Relaxed crystal structures

Ca3CoRhO6 (C2/c), relaxed in r2SCAN+U:
{"group": "C2/c", "cell": {"a": 8.965, "b": 9.199, "c": 6.338, "beta": 92.63}, "sites": [["Ca", "4e", 0, 0.1137, 0.25], ["Ca", "8f", 0.1834, 0.4313, 0.3828], ["Co", "4e", 0, 0.7436, 0.25], ["Rh", "4c", 0.25, 0.25, 0], ["O", "8f", 0.0549, 0.3533, 0.0371], ["O", "8f", 0.1243, 0.0814, 0.9109], ["O", "8f", 0.2335, 0.318, 0.7042]]}

CoCO3 (R-3c), relaxed in r2SCAN+U:
{"group": "R-3c", "cell": {"a": 4.673, "c": 14.861}, "sites": [["Co", "6b", 0, 0, 0], ["C", "6a", 0, 0, 0.25], ["O", "18e", 0.275, 0, 0.25]]}

CoSO4·H2O (C2/c), relaxed in r2SCAN+U:
{"group": "C2/c", "cell": {"a": 6.897, "b": 7.704, "c": 7.579, "beta": 118.3}, "sites": [["Co", "4b", 0, 0.5, 0], ["S", "4e", 0, 0.158, 0.25], ["O", "8f", 0.1712, 0.0487, 0.4041], ["O", "8f", 0.1034, 0.2703, 0.1572], ["O", "4e", 0, 0.6366, 0.25], ["H", "8f", 0.1311, 0.7113, 0.2955]]}

CoFeO(PO4) (C2/c), relaxed in r2SCAN+U:
{"group": "C2/c", "cell": {"a": 7.614, "b": 7.597, "c": 7.147, "beta": 121.14}, "sites": [["Fe", "4a", 0, 0, 0], ["Co", "4d", 0.25, 0.75, 0], ["P", "4e", 0, 0.6231, 0.25], ["O", "4e", 0, 0.1062, 0.25], ["O", "8f", 0.8116, 0.503, 0.128], ["O", "8f", 0.034, 0.7419, 0.0976]]}

Co2O(SO4) (I41/amd), relaxed in r2SCAN+U:
{"group": "I4_1/amd", "origin": 2, "cell": {"a": 5.544, "c": 11.799}, "sites": [["Co", "8c", 0, 0, 0], ["S", "4b", 0, 0.25, 0.375], ["O", "4a", 0, 0.75, 0.125], ["O", "16h", 0, 0.5294, 0.6952]]}

CoTeO4 (I41md), relaxed in r2SCAN+U:
{"group": "I4_1md", "cell": {"a": 6.547, "c": 6.241}, "sites": [["Co", "4a", 0, 0, 0], ["Te", "4a", 0, 0, 0.5267], ["O", "8b", 0, 0.3031, 0.9935], ["O", "8b", 0, 0.3105, 0.5269]]}

Co(SO4)F (C2/c), relaxed in r2SCAN+U:
{"group": "C2/c", "cell": {"a": 6.735, "b": 7.8, "c": 7.179, "beta": 116.92}, "sites": [["Co", "4b", 0, 0.5, 0], ["S", "4e", 0, 0.1682, 0.25], ["O", "8f", 0.1776, 0.059, 0.401], ["O", "8f", 0.0926, 0.2771, 0.1383], ["F", "4e", 0, 0.5842, 0.25]]}

CoVO(PO4) (C2/c), relaxed in r2SCAN:
{"group": "C2/c", "cell": {"a": 7.577, "b": 7.523, "c": 7.164, "beta": 120.77}, "sites": [["V", "4a", 0, 0, 0], ["Co", "4d", 0.25, 0.75, 0], ["P", "4e", 0, 0.6212, 0.25], ["O", "4e", 0, 0.0985, 0.25], ["O", "8f", 0.8118, 0.4996, 0.1311], ["O", "8f", 0.0344, 0.741, 0.0978]]}

CoMnO(PO4) (C2/c), relaxed in r2SCAN:
{"group": "C2/c", "cell": {"a": 7.898, "b": 7.382, "c": 6.99, "beta": 120.46}, "sites": [["Mn", "4a", 0, 0, 0], ["Co", "4d", 0.25, 0.75, 0], ["P", "4e", 0, 0.6239, 0.25], ["O", "4e", 0, 0.1046, 0.25], ["O", "8f", 0.818, 0.5064, 0.1181], ["O", "8f", 0.0438, 0.7493, 0.1029]]}

Co2O(PO4) (C2/c), relaxed in r2SCAN+U:
{"group": "C2/c", "cell": {"a": 7.55, "b": 7.575, "c": 6.999, "beta": 120.05}, "sites": [["Co", "4a", 0, 0, 0], ["Co", "4d", 0.25, 0.75, 0], ["P", "4e", 0, 0.619, 0.25], ["O", "4e", 0, 0.0951, 0.25], ["O", "8f", 0.8122, 0.4978, 0.1336], ["O", "8f", 0.0323, 0.7386, 0.0928]]}

NiCoO(PO4) (C2/c), relaxed in r2SCAN:
{"group": "C2/c", "cell": {"a": 7.475, "b": 7.5, "c": 6.976, "beta": 120.04}, "sites": [["Co", "4a", 0, 0, 0], ["Ni", "4d", 0.25, 0.75, 0], ["P", "4e", 0, 0.6172, 0.25], ["O", "4e", 0, 0.1016, 0.25], ["O", "8f", 0.811, 0.4948, 0.1322], ["O", "8f", 0.0368, 0.7382, 0.0958]]}

CoCrO(PO4) (C2/c), relaxed in r2SCAN:
{"group": "C2/c", "cell": {"a": 7.568, "b": 7.486, "c": 7.168, "beta": 122.39}, "sites": [["Cr", "4a", 0, 0, 0], ["Co", "4d", 0.25, 0.75, 0], ["P", "4e", 0, 0.6272, 0.25], ["O", "4e", 0, 0.1099, 0.25], ["O", "8f", 0.8091, 0.5025, 0.1339], ["O", "8f", 0.0257, 0.7459, 0.0918]]}
